Relaxed crystal structures

Mg15PtS16 (Im-3m), relaxed in r2SCANh:
{"group": "Im-3m", "cell": {"a": 10.398}, "sites": [["Mg", "6b", 0, 0.5, 0.5], ["Mg", "24h", 0, 0.2494, 0.2494], ["Pt", "2a", 0, 0, 0], ["S", "8c", 0.25, 0.25, 0.25], ["S", "12d", 0.25, 0, 0.5], ["S", "12e", 0.2477, 0, 0]]}

AgMg15S16 (I4/mmm), relaxed in r2SCANh:
{"group": "I4/mmm", "cell": {"a": 10.387, "c": 10.531}, "sites": [["Ag", "2a", 0, 0, 0], ["Mg", "2b", 0, 0, 0.5], ["Mg", "4c", 0, 0.5, 0], ["Mg", "8h", 0.2499, 0.2499, 0], ["Mg", "16n", 0, 0.2484, 0.2513], ["S", "4d", 0, 0.5, 0.25], ["S", "4e", 0, 0, 0.2655], ["S", "8f", 0.25, 0.25, 0.25], ["S", "8i", 0.2475, 0, 0], ["S", "8j", 0.2453, 0.5, 0]]}

Mg15CrS16 (I4/mmm), relaxed in r2SCANh:
{"group": "I4/mmm", "cell": {"a": 10.364, "c": 10.478}, "sites": [["Mg", "2a", 0, 0, 0], ["Mg", "4c", 0, 0.5, 0], ["Mg", "8h", 0.2503, 0.2503, 0], ["Mg", "16n", 0, 0.2486, 0.2493], ["Cr", "2b", 0, 0, 0.5], ["S", "4d", 0, 0.5, 0.25], ["S", "4e", 0, 0, 0.2398], ["S", "8f", 0.25, 0.25, 0.25], ["S", "8i", 0.254, 0, 0], ["S", "8j", 0.2573, 0.5, 0]]}

Mg15NiS16 (Im-3m), relaxed in r2SCANh:
{"group": "Im-3m", "cell": {"a": 10.355}, "sites": [["Mg", "6b", 0, 0.5, 0.5], ["Mg", "24h", 0, 0.2489, 0.2489], ["Ni", "2a", 0, 0, 0], ["S", "8c", 0.25, 0.25, 0.25], ["S", "12d", 0.25, 0, 0.5], ["S", "12e", 0.2437, 0, 0]]}

Mg15NiS16 (I4/mmm), no spin, relaxed in r2SCANh:
{"group": "I4/mmm", "cell": {"a": 10.284, "c": 10.528}, "sites": [["Mg", "2a", 0, 0, 0], ["Mg", "4c", 0, 0.5, 0], ["Mg", "8h", 0.2515, 0.2515, 0], ["Mg", "16n", 0, 0.2462, 0.25], ["Ni", "2b", 0, 0, 0.5], ["S", "4d", 0, 0.5, 0.25], ["S", "4e", 0, 0, 0.2319], ["S", "8f", 0.25, 0.25, 0.25], ["S", "8i", 0.2582, 0, 0], ["S", "8j", 0.2731, 0.5, 0]]}

Mg15MnS16 (Im-3m), relaxed in r2SCANh:
{"group": "Im-3m", "cell": {"a": 10.407}, "sites": [["Mg", "6b", 0, 0.5, 0.5], ["Mg", "24h", 0, 0.2499, 0.2499], ["Mn", "2a", 0, 0, 0], ["S", "8c", 0.25, 0.25, 0.25], ["S", "12d", 0.25, 0, 0.5], ["S", "12e", 0.2503, 0, 0]]}

Mg15ZnS16 (Im-3m), relaxed in r2SCANh:
{"group": "Im-3m", "cell": {"a": 10.376}, "sites": [["Mg", "6b", 0, 0.5, 0.5], ["Mg", "24h", 0, 0.2495, 0.2495], ["Zn", "2a", 0, 0, 0], ["S", "8c", 0.25, 0.25, 0.25], ["S", "12d", 0.25, 0, 0.5], ["S", "12e", 0.2471, 0, 0]]}

CuMg15S16 (I4/mmm), relaxed in r2SCANh:
{"group": "I4/mmm", "cell": {"a": 10.338, "c": 10.482}, "sites": [["Cu", "2a", 0, 0, 0], ["Mg", "2b", 0, 0, 0.5], ["Mg", "4c", 0, 0.5, 0], ["Mg", "8h", 0.2489, 0.2489, 0], ["Mg", "16n", 0, 0.2474, 0.2502], ["S", "4d", 0, 0.5, 0.25], ["S", "4e", 0, 0, 0.2621], ["S", "8f", 0.25, 0.25, 0.25], ["S", "8i", 0.2366, 0, 0], ["S", "8j", 0.2446, 0.5, 0]]}

Mg15PdS16 (Im-3m), relaxed in r2SCANh:
{"group": "Im-3m", "cell": {"a": 10.384}, "sites": [["Mg", "6b", 0, 0.5, 0.5], ["Mg", "24h", 0, 0.2494, 0.2494], ["Pd", "2a", 0, 0, 0], ["S", "8c", 0.25, 0.25, 0.25], ["S", "12d", 0.25, 0, 0.5], ["S", "12e", 0.2485, 0, 0]]}

Mg15PdS16 (I4/mmm), no spin, relaxed in r2SCANh:
{"group": "I4/mmm", "cell": {"a": 10.306, "c": 10.593}, "sites": [["Mg", "2a", 0, 0, 0], ["Mg", "4c", 0, 0.5, 0], ["Mg", "8h", 0.2505, 0.2505, 0], ["Mg", "16n", 0, 0.2467, 0.2488], ["Pd", "2b", 0, 0, 0.5], ["S", "4d", 0, 0.5, 0.25], ["S", "4e", 0, 0, 0.2279], ["S", "8f", 0.25, 0.25, 0.25], ["S", "8i", 0.2582, 0, 0], ["S", "8j", 0.2655, 0.5, 0]]}
